Relaxed structures: P-3c1 Mg4Ta2O9(0001) on R-3m La2GeI2(0001)

3 cells of Mg4Ta2O9(0001) on 4 of La2GeI2(0001), with [10-10] along [1-210]; the film is strained by +0.7% and +0.7% in the plane and −0.2% along its normal. The learned potential PET-MAD placed the film on the substrate, for up to three pairs of terminations. DFT then relaxed up to 6 Å on each side of the interface, with the rest of the substrate held and the rest of the film rigid, and the same atoms of each slab alone.

The interface (12 Ge, 24 I, 24 La, 36 Mg, 81 O and 18 Ta atoms), relaxed in r2SCAN+rVV10:
195
Lattice="8.9543 0 0 -4.4771 7.7546 0 0 0 64.8" pbc="T T F"
I -0.001 0.007 6.748
I 4.476 0.007 6.748
I -2.24 3.884 6.748
I 2.237 3.884 6.748
La 2.237 1.294 8.823
La 6.714 1.294 8.823
La -0.001 5.171 8.823
La 4.476 5.171 8.823
Ge -0.001 2.588 10.493
Ge 4.476 2.588 10.493
Ge -2.24 6.465 10.493
Ge 2.237 6.465 10.493
La 0 0 12.182
La 4.477 0 12.182
La -2.239 3.877 12.182
La 2.239 3.877 12.182
I 2.239 1.292 14.244
I 6.716 1.292 14.244
I 0 5.17 14.244
I 4.477 5.17 14.244
I 0 2.585 17.585
I 4.477 2.585 17.585
I -2.239 6.462 17.585
I 2.239 6.462 17.585
La 0 0 19.647
La 4.477 0 19.647
La -2.239 3.877 19.647
La 2.239 3.877 19.647
Ge 2.239 1.292 21.322
Ge 6.716 1.292 21.322
Ge 0 5.17 21.322
Ge 4.477 5.17 21.322
La 0 2.585 22.997
La 4.477 2.585 22.997
La -2.239 6.462 22.997
La 2.239 6.462 22.997
I 0 0 25.059
I 4.477 0 25.059
I -2.239 3.877 25.059
I 2.239 3.877 25.059
I 2.239 1.292 28.4
I 6.716 1.292 28.4
I 0 5.17 28.4
I 4.477 5.17 28.4
La 0 2.585 30.462
La 4.477 2.585 30.462
La -2.239 6.462 30.462
La 2.239 6.462 30.462
Ge 4.474 0.002 32.139
Ge 8.95 0.001 32.141
Ge 2.235 3.881 32.14
Ge 6.712 3.88 32.148
La 2.23 1.3 33.809
La 6.709 1.286 33.829
La 0.002 5.181 33.825
La 4.457 5.178 33.827
I 0.007 2.575 35.868
I 4.459 2.585 35.868
I -2.231 6.48 35.873
I 2.236 6.464 35.893
Mg 8.195 1.292 38.737
Mg 3.699 3.854 38.734
Mg -0.792 6.466 38.69
O 6.601 0.348 39.08
O 0.846 0.367 39.073
O 3.685 0.558 39.073
O 2.094 2.931 39.074
O 5.317 2.974 39.126
O -0.811 3.134 39.123
O -2.353 5.503 39.127
O 0.82 5.562 39.077
O 3.682 5.706 39.08
Ta 5.199 1.28 39.924
Ta 0.712 3.884 39.923
Ta 5.192 6.449 39.925
Mg 2.207 1.288 40.424
Mg 2.211 6.457 40.422
Mg 6.685 3.869 40.455
O 3.888 2.037 41.402
O 6.502 2.032 41.413
O 0.717 2.365 41.402
O -0.583 4.629 41.413
O 2.023 4.625 41.395
O 5.187 4.949 41.412
O -2.459 7.211 41.405
O 3.888 7.211 41.395
O 0.717 7.534 41.397
Mg 8.182 1.284 42.269
Mg 3.698 3.869 42.27
Mg -0.775 6.46 42.264
Ta 5.196 1.288 42.904
Ta 0.715 3.87 42.904
Ta 5.196 6.455 42.904
O 3.771 0.318 43.718
O 0.59 0.417 43.719
O 6.743 0.537 43.72
O -0.706 2.903 43.718
O 5.067 3.002 43.719
O 2.266 3.122 43.72
O 3.771 5.488 43.718
O 0.59 5.587 43.719
O -2.211 5.707 43.72
Mg 2.21 1.286 44.664
Mg 6.687 3.871 44.664
Mg 2.21 6.456 44.664
Mg 8.179 1.286 45.122
Mg 3.702 3.871 45.122
Mg -0.775 6.456 45.122
O 3.645 2.034 46.067
O 0.843 2.156 46.065
O 6.617 2.254 46.067
O -0.832 4.619 46.067
O 5.32 4.74 46.065
O 2.14 4.839 46.067
O 3.645 7.204 46.067
O 0.843 7.325 46.065
O -2.337 7.424 46.067
Ta 5.194 1.286 46.876
Ta 0.717 3.871 46.876
Ta 5.194 6.455 46.876
Mg 2.211 1.286 47.548
Mg 6.688 3.87 47.548
Mg 2.211 6.455 47.548
O 0.723 0.187 48.377
O 3.905 0.547 48.378
O 6.478 0.537 48.379
O 5.2 2.772 48.377
O -0.573 3.132 48.378
O 2.001 3.122 48.379
O 0.723 5.357 48.377
O -2.476 5.707 48.379
O 3.905 5.717 48.378
Mg 8.179 1.286 49.203
Mg 3.702 3.871 49.203
Mg -0.775 6.456 49.203
Ta 5.195 1.286 49.879
Ta 0.718 3.87 49.879
Ta 5.195 6.455 49.879
O 6.747 2.026 50.689
O 0.581 2.157 50.689
O 3.778 2.261 50.687
O 2.27 4.611 50.689
O 5.058 4.742 50.689
O -0.699 4.846 50.687
O -2.207 7.196 50.689
O 0.581 7.327 50.689
O 3.778 7.431 50.687
Mg 2.21 1.286 51.628
Mg 6.687 3.87 51.628
Mg 2.21 6.455 51.628
Mg 8.179 1.286 52.092
Mg 3.702 3.871 52.092
Mg -0.775 6.456 52.092
O 6.611 0.311 53.032
O 0.852 0.416 53.033
O 3.641 0.545 53.035
O 2.134 2.896 53.032
O 5.33 3.001 53.033
O -0.836 3.13 53.035
O -2.343 5.481 53.032
O 0.852 5.585 53.033
O 3.641 5.715 53.035
Ta 5.195 1.286 53.855
Ta 0.718 3.871 53.855
Ta 5.195 6.456 53.855
Mg 2.21 1.285 54.479
Mg 6.687 3.87 54.479
Mg 2.21 6.455 54.479
O 3.889 2.034 55.349
O 6.496 2.039 55.346
O 0.721 2.364 55.347
O -0.588 4.619 55.349
O 2.019 4.624 55.346
O 5.198 4.949 55.347
O -2.458 7.209 55.346
O 3.889 7.204 55.349
O 0.721 7.534 55.347
Mg 8.18 1.284 56.3
Mg 3.703 3.869 56.3
Mg -0.774 6.453 56.3
Ta 5.196 1.284 56.834
Ta 0.718 3.869 56.834
Ta 5.196 6.454 56.834
O 3.796 0.335 57.655
O 0.599 0.385 57.654
O 6.716 0.547 57.656
O -0.681 2.92 57.655
O 5.076 2.97 57.654
O 2.239 3.132 57.656
O 3.796 5.505 57.655
O 0.599 5.555 57.654
O -2.238 5.717 57.656
Mg 2.211 1.284 58.015
Mg 6.688 3.869 58.015
Mg 2.211 6.454 58.015

The strained slab of P-3c1 Mg4Ta2O9(0001) alone (36 Mg, 81 O and 18 Ta atoms), relaxed in r2SCAN+rVV10:
135
Lattice="8.9543 0 0 -4.4771 7.7546 0 0 0 33.6" pbc="T T F"
Mg 8.186 1.286 7.204
Mg 3.709 3.871 7.205
Mg -0.769 6.456 7.204
O 6.595 0.34 7.516
O 0.847 0.382 7.516
O 3.684 0.553 7.516
O 2.118 2.924 7.516
O 5.324 2.967 7.516
O -0.794 3.138 7.516
O -2.36 5.509 7.516
O 0.847 5.552 7.516
O 3.684 5.723 7.516
Ta 5.201 1.286 8.343
Ta 0.723 3.871 8.343
Ta 5.201 6.456 8.342
Mg 2.216 1.287 8.856
Mg 6.693 3.871 8.856
Mg 2.216 6.456 8.856
O 3.898 2.045 9.826
O 6.51 2.035 9.826
O 0.718 2.364 9.825
O -0.579 4.63 9.826
O 2.033 4.62 9.826
O 5.195 4.948 9.825
O -2.444 7.205 9.826
O 3.898 7.215 9.826
O 0.718 7.533 9.825
Mg 8.186 1.286 10.697
Mg 3.709 3.871 10.697
Mg -0.768 6.456 10.697
Ta 5.202 1.286 11.324
Ta 0.725 3.871 11.324
Ta 5.202 6.456 11.324
O 3.779 0.318 12.14
O 0.598 0.418 12.142
O 6.751 0.537 12.142
O -0.698 2.903 12.14
O 5.075 3.002 12.142
O 2.274 3.122 12.142
O 3.779 5.488 12.14
O 0.598 5.587 12.142
O -2.203 5.707 12.142
Mg 2.217 1.286 13.086
Mg 6.695 3.871 13.086
Mg 2.217 6.456 13.086
Mg 8.187 1.286 13.544
Mg 3.71 3.871 13.544
Mg -0.767 6.456 13.544
O 3.653 2.035 14.489
O 0.851 2.156 14.487
O 6.625 2.254 14.489
O -0.824 4.619 14.489
O 5.328 4.741 14.487
O 2.148 4.839 14.489
O 3.653 7.204 14.489
O 0.851 7.326 14.487
O -2.329 7.424 14.489
Ta 5.202 1.286 15.298
Ta 0.725 3.871 15.298
Ta 5.202 6.456 15.298
Mg 2.218 1.286 15.97
Mg 6.695 3.871 15.97
Mg 2.218 6.455 15.97
O 0.731 0.188 16.799
O 3.912 0.547 16.8
O 6.486 0.537 16.801
O 5.208 2.773 16.799
O -0.565 3.132 16.8
O 2.009 3.122 16.801
O 0.731 5.357 16.799
O -2.469 5.707 16.801
O 3.912 5.717 16.8
Mg 8.187 1.286 17.625
Mg 3.71 3.871 17.625
Mg -0.767 6.456 17.625
Ta 5.203 1.286 18.301
Ta 0.726 3.871 18.301
Ta 5.203 6.455 18.301
O 6.755 2.026 19.111
O 0.588 2.157 19.111
O 3.786 2.262 19.109
O 2.278 4.611 19.111
O 5.066 4.742 19.111
O -0.692 4.846 19.109
O -2.199 7.196 19.111
O 0.588 7.327 19.111
O 3.785 7.431 19.109
Mg 2.218 1.286 20.05
Mg 6.695 3.87 20.05
Mg 2.218 6.455 20.05
Mg 8.187 1.286 20.514
Mg 3.71 3.871 20.514
Mg -0.767 6.456 20.514
O 6.619 0.311 21.454
O 0.86 0.416 21.455
O 3.649 0.545 21.457
O 2.142 2.896 21.454
O 5.337 3.001 21.455
O -0.829 3.13 21.457
O -2.335 5.481 21.454
O 0.86 5.586 21.455
O 3.649 5.715 21.457
Ta 5.203 1.286 22.277
Ta 0.726 3.871 22.277
Ta 5.203 6.456 22.277
Mg 2.218 1.285 22.901
Mg 6.695 3.87 22.901
Mg 2.218 6.455 22.901
O 3.897 2.034 23.771
O 6.504 2.04 23.768
O 0.729 2.364 23.769
O -0.581 4.619 23.771
O 2.027 4.625 23.768
O 5.206 4.949 23.769
O -2.45 7.209 23.768
O 3.897 7.204 23.771
O 0.729 7.534 23.769
Mg 8.188 1.284 24.722
Mg 3.711 3.869 24.722
Mg -0.766 6.454 24.722
Ta 5.203 1.284 25.256
Ta 0.726 3.869 25.256
Ta 5.203 6.454 25.256
O 3.804 0.335 26.077
O 0.607 0.385 26.076
O 6.724 0.547 26.078
O -0.673 2.92 26.077
O 5.084 2.97 26.076
O 2.247 3.132 26.078
O 3.804 5.505 26.077
O 0.607 5.555 26.076
O -2.23 5.717 26.078
Mg 2.218 1.284 26.437
Mg 6.696 3.869 26.437
Mg 2.218 6.454 26.437
